Relaxed structures from a DFT study of these cases:
- (cyclopentadienyl)tris(dimethylamido)hafnium adsorbed on a full inhibitor layer of ethanol (bound by EtOH → C2H5O* + ½ H2; 6.7 per nm²) on bare W(110)
- the reaction HfCp(NMe2)3 → C11H22HfN3* + H* (by C-H scission; HfCp(NMe2)3 = (cyclopentadienyl)tris(dimethylamido)hafnium) at a full inhibitor layer of ethanol (bound by EtOH → C2H5O* + ½ H2; 6.7 per nm²) on bare W(110)
- the reaction [C2H5O]* + HfCp(NMe2)3 → NMe2* + [C2H5O]Hf(C5H5)(NMe2)2 (HfCp(NMe2)3 = (cyclopentadienyl)tris(dimethylamido)hafnium) at a full inhibitor layer of ethanol (bound by EtOH → C2H5O* + ½ H2; 6.7 per nm²) on bare W(110)
- the reaction HfCp(NMe2)3 → Hf(C5H5)(NMe2)2* + NMe2* (HfCp(NMe2)3 = (cyclopentadienyl)tris(dimethylamido)hafnium) at a full inhibitor layer of ethanol (bound by EtOH → C2H5O* + ½ H2; 6.7 per nm²) on bare W(110)
- (cyclopentadienyl)tris(dimethylamido)hafnium adsorbed on a full inhibitor layer of ethanol (bound by EtOH → C2H5O* + ½ H2; 6.7 per nm²), less one molecule per cell, on bare W(110)
- the reaction HfCp(NMe2)3 → C11H22HfN3* + H* (by C-H scission; HfCp(NMe2)3 = (cyclopentadienyl)tris(dimethylamido)hafnium) at a full inhibitor layer of ethanol (bound by EtOH → C2H5O* + ½ H2; 6.7 per nm²), less one molecule per cell, on bare W(110)
- the reaction HfCp(NMe2)3 → Hf(C5H5)(NMe2)2* + NMe2* (HfCp(NMe2)3 = (cyclopentadienyl)tris(dimethylamido)hafnium) at a full inhibitor layer of ethanol (bound by EtOH → C2H5O* + ½ H2; 6.7 per nm²), less one molecule per cell, on bare W(110)
- the reaction [C2H5O]* + HfCp(NMe2)3 → NMe2* + [C2H5O]Hf(C5H5)(NMe2)2 (HfCp(NMe2)3 = (cyclopentadienyl)tris(dimethylamido)hafnium) at a full inhibitor layer of ethanol (bound by EtOH → C2H5O* + ½ H2; 6.7 per nm²), less one molecule per cell, on bare W(110)

They can include metastable forms and reference structures, such as a clean host or a free molecule. Learned potentials proposed many of the starting structures, and made any amorphous part.

A slab (C31H73HfN3O10W84), relaxed in r2SCAN+rVV10 with the first 42 atoms held:
202
Lattice="12.9382 0 0 -5.9863 11.47 0 0 0 32.5" pbc="T T F"
W 3.862 0.273 6
W 11.586 0.819 6
W 6.373 1.365 6
W 1.159 1.912 6
W 8.883 2.458 6
W 3.669 3.004 6
W -1.545 3.55 6
W 6.179 4.096 6
W 0.965 4.643 6
W 8.69 5.189 6
W 3.476 5.735 6
W -1.738 6.281 6
W 5.986 6.827 6
W 0.772 7.374 6
W 8.497 7.92 6
W 3.283 8.466 6
W -1.931 9.012 6
W 5.793 9.558 6
W 0.579 10.104 6
W -4.635 10.651 6
W 3.09 11.197 6
W 0 0 8.235
W 7.724 0.546 8.235
W 2.51 1.092 8.235
W 10.235 1.639 8.235
W 5.021 2.185 8.235
W -0.193 2.731 8.235
W 7.531 3.277 8.235
W 2.317 3.823 8.235
W 10.042 4.37 8.235
W 4.828 4.916 8.235
W -0.386 5.462 8.235
W 7.338 6.008 8.235
W 2.124 6.554 8.235
W -3.09 7.101 8.235
W 4.635 7.647 8.235
W -0.579 8.193 8.235
W 7.145 8.739 8.235
W 1.931 9.285 8.235
W -3.283 9.832 8.235
W 4.441 10.378 8.235
W -0.772 10.924 8.235
W 8.889 2.466 10.447
W 3.864 0.271 10.487
W 11.579 0.81 10.481
W 6.375 1.38 10.464
W 1.157 1.914 10.469
W 3.665 3.011 10.499
W -1.547 3.547 10.475
W 6.194 4.108 10.456
W 0.959 4.645 10.479
W 8.698 5.199 10.477
W 3.484 5.752 10.485
W -1.73 6.294 10.466
W 5.991 6.838 10.474
W 0.765 7.378 10.471
W 8.504 7.913 10.479
W 3.283 8.465 10.466
W -1.93 9.011 10.481
W 5.772 9.529 10.523
W 0.571 10.09 10.464
W -4.637 10.646 10.465
W 3.088 11.185 10.477
W 7.713 0.574 12.523
W 10.045 4.378 12.548
W 0.066 0.05 12.625
W 2.425 1.024 12.644
W 5.115 2.208 12.649
W -0.272 2.693 12.635
W 4.821 4.938 12.59
W 2.181 6.519 12.589
W 7.126 8.688 12.62
W -3.195 9.845 12.646
W 10.237 1.667 12.694
W 7.492 3.289 12.686
W 2.342 3.754 12.703
W -0.349 5.463 12.685
W 7.348 6.034 12.656
W -3.075 7.117 12.694
W -0.531 8.142 12.653
W 1.919 9.304 12.683
W 4.291 10.378 12.691
W -0.8 10.957 12.68
W 4.654 7.699 12.881
O 3.141 5.184 14.072
O 6.672 10.118 14.173
O 10.251 0.285 14.31
O 5.062 0.89 14.304
O 2.638 2.342 14.279
O -0.059 4.049 14.303
O 7.339 4.652 14.347
O -3.411 8.546 14.331
O 0.677 8.792 14.346
O 4.766 7.759 14.813
H 6.904 1.335 15.113
H -1.914 3.721 15.128
H 1.166 6.944 15.114
H 2.374 11.4 15.06
H 0.925 1.712 15.201
H 9.22 4.487 15.184
H -4.649 10.79 15.229
H -1.575 8.729 15.254
C 9.382 0.132 15.427
C 5.878 1.108 15.45
C 8.237 4.923 15.423
H 6.733 7.74 15.406
C 7.324 10.32 15.439
C 1.89 2.15 15.484
C -0.876 3.868 15.461
H 5.174 4.467 15.507
C 3.183 5.272 15.514
H 8.38 6.004 15.482
C 0.927 7.957 15.476
C -2.639 8.794 15.507
H 5.894 6.226 15.575
H 9.132 2.229 15.727
H 3.391 6.315 15.739
C 5.77 7.302 15.698
H 2.958 8.576 15.809
H -2.82 9.826 15.822
H 0.136 10.488 15.809
H 12.232 0.647 15.89
H 1.689 3.126 15.928
H 2.183 5.024 15.88
H -1.023 5.955 15.852
H 7.523 9.344 15.885
H 2.918 0.335 15.959
H 5.514 2.009 15.954
H -0.572 2.937 15.954
H 3.948 3.325 16.003
H -0.01 7.87 16.039
H 3.702 10.7 15.965
C 4.244 4.363 16.073
C 9.418 1.352 16.311
H -2.841 6.807 16.302
C -0.764 5.045 16.395
C 2.022 8.493 16.364
C 6.501 11.171 16.367
C -0.131 11.383 16.371
C 2.607 1.251 16.46
H 7.417 3.341 16.647
C -2.999 7.836 16.618
H 5.571 10.671 16.636
H 10.416 1.518 16.717
C 7.719 4.385 16.741
H 0.247 5.156 16.792
H 1.759 9.465 16.781
H -1.116 11.238 16.815
H 3.496 1.713 16.888
H -4.045 7.946 16.919
H 8.724 1.241 17.148
H 4.444 4.613 17.118
H 6.862 4.958 17.096
C 5.442 7.633 17.141
H 6.576 0.05 17.182
H -1.454 4.93 17.237
H 2.175 7.801 17.198
H 1.939 1.006 17.289
H 5.288 8.705 17.277
H -5.873 11.363 17.283
H 8.507 4.447 17.497
H 4.538 7.119 17.474
H -2.373 8.027 17.494
H 6.267 7.321 17.788
H 2.365 3.665 17.999
H -3.165 10.355 18.147
H -1.07 2.449 18.391
H 7.562 9.321 18.361
H 0.731 3.717 18.661
C 1.785 3.704 18.931
H 5.297 11.379 18.969
H 4.132 2.443 19.189
C -3.207 10.606 19.217
H 3.362 0.049 19.359
C 11.78 2.033 19.384
H 2.025 4.666 19.413
C 7.616 9.56 19.433
C 11.467 0.691 19.69
N -4.577 10.775 19.67
N 2.102 2.587 19.794
H 6.596 9.634 19.812
H -2.702 9.794 19.764
H 8.095 8.698 19.925
C 3.525 2.607 20.094
H 3.827 3.58 20.511
Hf 0.922 1.082 20.553
C -0.982 2.731 20.605
H -0.724 3.774 20.708
H 3.785 1.836 20.822
C 11.462 0.55 21.096
H 5.289 11.109 21.646
C 11.759 1.815 21.664
N 1.856 0.795 22.343
H -3.806 10.2 22.25
H 11.832 2.034 22.719
H 1.704 2.849 22.771
C -3.711 11.025 22.957
C 1.999 1.912 23.254
H -2.661 11.078 23.284
H 3.043 2.029 23.583
H -4.311 10.783 23.849
H 1.385 1.791 24.161

A slab (C31H73HfN3O10W84), relaxed in r2SCAN+rVV10 with the first 42 atoms held:
202
Lattice="12.9382 0 0 -5.9863 11.47 0 0 0 32.5" pbc="T T F"
W 3.862 0.273 6
W 11.586 0.819 6
W 6.373 1.365 6
W 1.159 1.912 6
W 8.883 2.458 6
W 3.669 3.004 6
W -1.545 3.55 6
W 6.179 4.096 6
W 0.965 4.643 6
W 8.69 5.189 6
W 3.476 5.735 6
W -1.738 6.281 6
W 5.986 6.827 6
W 0.772 7.374 6
W 8.497 7.92 6
W 3.283 8.466 6
W -1.931 9.012 6
W 5.793 9.558 6
W 0.579 10.104 6
W -4.635 10.651 6
W 3.09 11.197 6
W 0 0 8.235
W 7.724 0.546 8.235
W 2.51 1.092 8.235
W 10.235 1.639 8.235
W 5.021 2.185 8.235
W -0.193 2.731 8.235
W 7.531 3.277 8.235
W 2.317 3.823 8.235
W 10.042 4.37 8.235
W 4.828 4.916 8.235
W -0.386 5.462 8.235
W 7.338 6.008 8.235
W 2.124 6.554 8.235
W -3.09 7.101 8.235
W 4.635 7.647 8.235
W -0.579 8.193 8.235
W 7.145 8.739 8.235
W 1.931 9.285 8.235
W -3.283 9.832 8.235
W 4.441 10.378 8.235
W -0.772 10.924 8.235
W 8.888 2.465 10.447
W 3.863 0.27 10.487
W 11.578 0.809 10.48
W 6.375 1.378 10.465
W 1.158 1.915 10.468
W 3.665 3.01 10.499
W -1.548 3.547 10.474
W 6.194 4.107 10.455
W 0.96 4.645 10.479
W 8.697 5.199 10.478
W 3.484 5.752 10.486
W -1.73 6.293 10.465
W 5.991 6.837 10.475
W 0.765 7.378 10.47
W 8.503 7.911 10.478
W 3.285 8.467 10.469
W -1.93 9.011 10.48
W 5.772 9.527 10.523
W 0.571 10.089 10.464
W -4.637 10.646 10.463
W 3.09 11.184 10.479
W 7.714 0.568 12.522
W 10.042 4.38 12.549
W 0.064 0.055 12.614
W 2.424 1.024 12.645
W 5.113 2.205 12.648
W -0.278 2.698 12.635
W 4.819 4.933 12.591
W 2.178 6.516 12.591
W 7.123 8.684 12.619
W -3.203 9.848 12.642
W 10.237 1.672 12.693
W 7.489 3.287 12.684
W 2.344 3.753 12.701
W -0.349 5.464 12.685
W 7.345 6.03 12.659
W -3.08 7.116 12.691
W -0.536 8.143 12.651
W 1.921 9.3 12.682
W 4.297 10.376 12.707
W -0.802 10.953 12.679
W 4.652 7.693 12.884
O 3.135 5.184 14.073
O 6.592 10.134 14.143
O 10.207 0.3 14.31
O 5.04 0.886 14.3
O 2.614 2.343 14.286
O -0.076 4.056 14.307
O 7.325 4.648 14.349
O -3.445 8.553 14.322
O 0.668 8.798 14.342
O 4.761 7.743 14.817
H 2.31 11.438 15.021
H 6.853 1.374 15.147
H -1.937 3.73 15.119
H 1.126 6.946 15.119
H 0.889 1.711 15.186
H 9.196 4.461 15.202
H -4.738 10.794 15.22
H -1.63 8.78 15.275
C 9.316 0.15 15.409
C 8.214 4.901 15.436
H 6.73 7.683 15.403
C 7.231 10.328 15.422
C 5.83 1.111 15.462
C 1.852 2.145 15.482
C -0.901 3.882 15.458
H 5.136 4.429 15.512
C 3.16 5.267 15.516
H 8.366 5.98 15.509
C 0.899 7.963 15.477
C -2.699 8.818 15.511
H 5.853 6.195 15.597
H 9.102 2.248 15.723
H 3.37 6.309 15.747
C 5.756 7.275 15.705
H -1.062 5.971 15.836
H 2.937 8.556 15.821
H -2.915 9.846 15.822
H 0.144 10.495 15.796
H 2.886 0.334 15.943
H 12.157 0.663 15.882
H 1.65 3.12 15.931
H 2.154 5.022 15.867
H 7.421 9.347 15.86
H 3.608 10.707 15.943
H 5.427 1.992 15.972
H -0.6 2.956 15.962
H 3.894 3.318 16.034
H -0.044 7.893 16.033
C 4.209 4.351 16.086
C 9.354 1.361 16.306
H -2.862 6.828 16.302
C -0.801 5.066 16.385
C 1.997 8.484 16.372
C 6.41 11.178 16.351
C -0.162 11.373 16.366
C 2.557 1.236 16.458
H 7.344 3.322 16.625
C -3.056 7.852 16.616
H 5.473 10.687 16.609
H 10.344 1.501 16.741
C 7.679 4.352 16.744
H 0.207 5.185 16.787
H 1.745 9.457 16.791
H -1.153 11.192 16.782
H 3.433 1.697 16.913
H -4.111 7.934 16.89
H 8.634 1.257 17.122
H 4.419 4.614 17.126
H 6.841 4.943 17.114
C 5.439 7.633 17.143
H 6.521 0.047 17.196
H -1.496 4.952 17.223
H 2.137 7.787 17.204
H 1.874 0.968 17.268
H 5.311 8.71 17.264
H 6.971 11.354 17.272
H 8.468 4.369 17.502
H 4.523 7.145 17.483
H -2.456 8.06 17.506
H 6.256 7.311 17.794
H 2.283 3.721 17.986
H -3.134 10.401 18.184
H 7.601 9.345 18.341
H -1.148 2.489 18.424
H 0.655 3.757 18.668
C 1.713 3.758 18.925
H 5.268 11.405 18.979
H 4.086 2.564 19.183
C -3.209 10.658 19.251
H 3.349 0.107 19.404
C 11.724 2.06 19.413
H 1.947 4.726 19.399
C 7.616 9.594 19.412
C 11.438 0.71 19.707
N -4.594 10.816 19.664
N 2.052 2.65 19.791
H 6.583 9.666 19.754
H -2.713 9.853 19.816
H 8.082 8.74 19.928
C 3.475 2.701 20.09
Hf 0.899 1.123 20.547
H 3.753 3.677 20.518
C -1.028 2.746 20.639
H 3.754 1.929 20.809
H -0.782 3.792 20.751
C 11.455 0.552 21.111
C 11.742 1.815 21.69
H 5.303 11.102 21.652
H -3.811 10.245 22.231
N 1.863 0.842 22.322
H 11.828 2.023 22.746
H 1.715 2.896 22.753
C -3.691 11.074 22.93
C 2.024 1.96 23.229
H -2.632 11.123 23.226
H 3.075 2.081 23.533
H -4.266 10.84 23.841
H 1.433 1.837 24.15

A slab (C20H50O10W84), relaxed in r2SCAN+rVV10 with the first 42 atoms held:
164
Lattice="12.9382 0 0 -5.9863 11.47 0 0 0 25" pbc="T T F"
W 3.862 0.273 6
W 11.586 0.819 6
W 6.373 1.365 6
W 1.159 1.912 6
W 8.883 2.458 6
W 3.669 3.004 6
W -1.545 3.55 6
W 6.179 4.096 6
W 0.965 4.643 6
W 8.69 5.189 6
W 3.476 5.735 6
W -1.738 6.281 6
W 5.986 6.827 6
W 0.772 7.374 6
W 8.497 7.92 6
W 3.283 8.466 6
W -1.931 9.012 6
W 5.793 9.558 6
W 0.579 10.104 6
W -4.635 10.651 6
W 3.09 11.197 6
W 0 0 8.235
W 7.724 0.546 8.235
W 2.51 1.092 8.235
W 10.235 1.639 8.235
W 5.021 2.185 8.235
W -0.193 2.731 8.235
W 7.531 3.277 8.235
W 2.317 3.823 8.235
W 10.042 4.37 8.235
W 4.828 4.916 8.235
W -0.386 5.462 8.235
W 7.338 6.008 8.235
W 2.124 6.554 8.235
W -3.09 7.101 8.235
W 4.635 7.647 8.235
W -0.579 8.193 8.235
W 7.145 8.739 8.235
W 1.931 9.285 8.235
W -3.283 9.832 8.235
W 4.441 10.378 8.235
W -0.772 10.924 8.235
W 6.378 1.365 10.446
W 8.9 2.483 10.45
W 6.208 4.12 10.438
W 3.268 8.457 10.443
W 3.861 0.27 10.484
W 11.583 0.82 10.484
W 1.171 1.892 10.487
W 3.673 3.004 10.503
W -1.522 3.573 10.472
W 0.978 4.647 10.462
W 8.722 5.22 10.496
W 3.49 5.749 10.494
W -1.736 6.284 10.484
W 5.986 6.836 10.475
W 0.745 7.362 10.48
W 8.485 7.913 10.467
W -1.957 8.981 10.478
W 5.775 9.546 10.511
W 0.564 10.087 10.455
W -4.647 10.662 10.485
W 3.08 11.196 10.459
W -0.194 2.761 12.531
W -3.278 9.817 12.546
W 7.726 0.57 12.559
W 5.121 2.263 12.588
W 7.525 3.239 12.595
W 10.061 4.358 12.649
W 4.865 4.925 12.646
W 7.341 6.047 12.644
W 2.18 6.532 12.559
W 4.312 10.336 12.569
W -0.82 10.943 12.617
W 10.25 1.651 12.655
W 2.337 3.786 12.701
W -0.569 8.178 12.662
W 7.127 8.692 12.657
W 1.884 9.344 12.655
W 0.078 0.006 12.799
W 2.431 1.095 12.791
W -0.396 5.451 12.847
W -3.037 7.154 12.894
W 4.659 7.712 12.889
O 10.991 0.183 14.069
O 4.515 0.914 14.063
O 8.293 4.548 14.088
O 3.139 5.233 14.066
O 0.708 8.811 14.334
O 2.34 2.461 14.422
O 7.141 9.981 14.35
O -0.273 5.239 14.784
O -3.068 7.266 14.823
O 4.559 7.744 14.815
H -3.855 10.314 14.978
H 0.632 1.584 15.164
H 2.368 7.983 15.211
H 6.817 3.868 15.325
C 4.943 1.065 15.431
H 5.978 1.429 15.397
C 1.323 2.398 15.427
H 0.753 3.33 15.393
C 7.893 4.051 15.395
H 0.871 7.042 15.403
C 1.294 8.049 15.406
C -4.785 9.835 15.351
H 3.566 11.083 15.408
C 4.612 11.414 15.44
H 8.388 3.085 15.531
C 3.082 5.236 15.512
H 8.35 8.769 15.462
H -2.034 8.882 15.497
H -1.42 3.749 15.585
H -0.554 10.468 15.648
H 4.484 3.63 15.68
H -2.118 5.358 15.659
H -1.207 7.349 15.68
H 2.174 4.71 15.8
C -1.181 4.806 15.77
H 5.197 5.236 15.812
H 2.993 6.274 15.818
C -2.185 7.832 15.767
H 6.063 8.717 15.757
H 5.229 10.594 15.806
H 4.305 1.823 15.877
H 10.133 1.992 15.867
H 6.152 6.971 15.857
C 5.46 7.822 15.892
C 4.332 4.628 16.081
H 7.982 6.034 16.219
C -1.13 11.232 16.173
C 10.742 1.186 16.281
H 11.775 1.532 16.32
H -2.164 10.897 16.266
H 0.466 0.016 16.53
C 8.208 5.01 16.514
C 1.09 8.718 16.749
C -5.184 10.462 16.67
H 2.462 1.235 16.849
C 1.897 2.166 16.809
H 9.256 4.965 16.797
H 1.516 9.724 16.751
H 0.036 8.791 17.018
H 2.548 2.983 17.12
H 4.272 4.573 17.172
C -0.603 4.984 17.163
C -2.706 7.728 17.191
C 4.741 7.905 17.225
H 4.07 8.767 17.24
H 6.953 9.903 17.157
H -0.712 11.349 17.176
H 10.407 0.98 17.301
H 0.307 4.396 17.292
H -3.724 8.111 17.272
H -4.328 10.472 17.349
H 7.605 4.75 17.388
H -0.36 6.03 17.358
H 4.151 7.013 17.436
H 1.082 2.091 17.534
H 1.596 8.129 17.519
H -2.705 6.702 17.554
H -1.325 4.654 17.915
H -2.071 8.318 17.857
H 5.47 8.021 18.031

A slab (C31H73HfN3O10W84), relaxed in r2SCAN+rVV10 with the first 42 atoms held:
202
Lattice="12.9382 0 0 -5.9863 11.47 0 0 0 32.5" pbc="T T F"
W 3.862 0.273 6
W 11.586 0.819 6
W 6.373 1.365 6
W 1.159 1.912 6
W 8.883 2.458 6
W 3.669 3.004 6
W -1.545 3.55 6
W 6.179 4.096 6
W 0.965 4.643 6
W 8.69 5.189 6
W 3.476 5.735 6
W -1.738 6.281 6
W 5.986 6.827 6
W 0.772 7.374 6
W 8.497 7.92 6
W 3.283 8.466 6
W -1.931 9.012 6
W 5.793 9.558 6
W 0.579 10.104 6
W -4.635 10.651 6
W 3.09 11.197 6
W 0 0 8.235
W 7.724 0.546 8.235
W 2.51 1.092 8.235
W 10.235 1.639 8.235
W 5.021 2.185 8.235
W -0.193 2.731 8.235
W 7.531 3.277 8.235
W 2.317 3.823 8.235
W 10.042 4.37 8.235
W 4.828 4.916 8.235
W -0.386 5.462 8.235
W 7.338 6.008 8.235
W 2.124 6.554 8.235
W -3.09 7.101 8.235
W 4.635 7.647 8.235
W -0.579 8.193 8.235
W 7.145 8.739 8.235
W 1.931 9.285 8.235
W -3.283 9.832 8.235
W 4.441 10.378 8.235
W -0.772 10.924 8.235
W 6.196 4.112 10.448
W 3.859 0.267 10.491
W 11.574 0.81 10.48
W 6.374 1.375 10.459
W 1.16 1.91 10.462
W 8.897 2.472 10.456
W 3.669 3.01 10.481
W -1.535 3.565 10.479
W 0.969 4.65 10.457
W 8.701 5.201 10.484
W 3.489 5.745 10.492
W -1.736 6.297 10.467
W 5.999 6.833 10.473
W 0.754 7.362 10.474
W 8.498 7.916 10.494
W 3.276 8.461 10.461
W -1.938 9.013 10.492
W 5.773 9.532 10.516
W 0.568 10.094 10.454
W -4.639 10.644 10.482
W 3.086 11.192 10.464
W 7.703 0.559 12.525
W 5.087 2.222 12.626
W -0.232 2.701 12.554
W 10.094 4.412 12.56
W 4.833 4.908 12.608
W 2.165 6.491 12.567
W -0.518 8.161 12.627
W 4.299 10.36 12.65
W 0.062 0.031 12.652
W 2.423 1.036 12.665
W 10.266 1.635 12.723
W 7.47 3.313 12.674
W 2.323 3.748 12.684
W 7.367 6.055 12.682
W -3.089 7.128 12.718
W 7.104 8.699 12.651
W 1.906 9.343 12.66
W -3.183 9.844 12.678
W -0.801 10.975 12.685
W -0.369 5.444 12.842
W 4.639 7.702 12.866
H 8.459 1.941 13.661
O 3.142 5.177 14.064
O 6.847 10.136 14.249
O 10.393 0.19 14.318
O 5.02 0.927 14.295
O 2.505 2.385 14.326
O 7.337 4.643 14.338
O 0.789 8.717 14.328
O -3.151 8.452 14.398
O -0.246 5.129 14.769
O 4.5 7.632 14.793
H 0.824 1.523 15.132
H 9.238 4.345 15.057
H 2.354 7.651 15.115
H 2.514 11.349 15.075
H -1.376 9.158 15.187
H -4.409 10.757 15.248
H 6.692 1.649 15.281
H 0.752 6.894 15.313
C 1.301 7.836 15.347
C 9.533 0.023 15.439
C 1.584 2.26 15.412
H 4.652 3.551 15.442
C 8.22 4.539 15.442
C 5.734 1.155 15.508
H 1.057 3.212 15.542
C 3.207 5.118 15.51
H -1.741 7.466 15.525
C -2.181 8.468 15.456
C 7.577 10.256 15.474
H 5.348 5.16 15.624
H -2.078 5.399 15.648
H 6.358 7.537 15.648
H 0.482 10.626 15.591
H -1.439 3.753 15.692
H 8.462 6.646 15.702
H 5.522 9.077 15.739
H 9.374 2.123 15.801
C -1.158 4.816 15.787
C 5.38 8.004 15.823
H 7.814 9.247 15.813
H 2.346 4.55 15.854
C 4.519 4.517 15.926
H 3.122 6.138 15.876
H 7.917 3.654 16.015
H 3.832 10.566 15.954
H 5.134 1.842 16.112
H 12.471 0.515 16.164
C -0.032 11.333 16.241
C 8.225 5.77 16.312
C 9.601 1.215 16.361
H 2.836 0.903 16.513
H -0.986 10.891 16.536
C 6.82 11.02 16.542
C 2.315 1.851 16.67
C 1.218 8.437 16.735
H 10.593 1.327 16.802
H 7.258 5.919 16.798
C -2.765 8.86 16.801
H 1.834 9.334 16.825
H -3.1 9.899 16.813
H 5.941 10.482 16.9
H 3.054 2.602 16.951
H 4.556 4.385 17.013
H 0.192 8.694 17.006
H 6.556 0.024 17.142
H 8.98 5.669 17.097
H -3.602 8.221 17.084
H 8.872 1.098 17.167
C -0.574 5.094 17.161
C 4.859 7.688 17.212
H 0.358 4.542 17.312
H -0.364 6.158 17.289
H 4.789 6.618 17.408
H 3.876 8.138 17.367
H -5.455 11.184 17.395
H 1.614 1.735 17.5
H 1.583 7.698 17.455
H -1.989 8.751 17.565
H 6.544 3.004 17.741
H -1.283 4.791 17.937
H 5.547 8.114 17.95
H 9.169 3.125 18.267
H 4.258 0.174 18.507
H 4.595 1.896 18.685
C 6.989 3.319 18.675
H 3.779 10.032 18.895
H 10.977 0.639 18.998
C 8.373 3.371 18.955
H 1.923 10.192 19.075
C 4.505 0.959 19.231
C 2.914 10.593 19.234
H -0.397 10.017 19.722
N 9.048 0.327 19.795
C 6.291 3.735 19.837
N 5.729 0.651 19.936
C 10.433 0.758 19.943
H 3.653 1.042 19.923
H 5.218 3.79 19.948
H 10.485 1.806 20.239
C 8.53 3.817 20.293
Hf 7.447 1.58 20.451
C -0.316 10.781 20.509
H 10.941 0.159 20.706
C 7.241 4.046 20.835
H 9.468 3.971 20.809
H 0.583 10.56 21.097
H -1.181 10.666 21.178
H 7.025 4.382 21.838
N 7.498 1.312 22.478
H 9.58 1.591 22.583
H 5.43 1.098 22.754
C 8.706 1.537 23.239
C 6.339 1.249 23.34
H 8.664 2.473 23.819
H 6.211 2.175 23.925
H 8.89 0.72 23.954
H 6.419 0.423 24.062
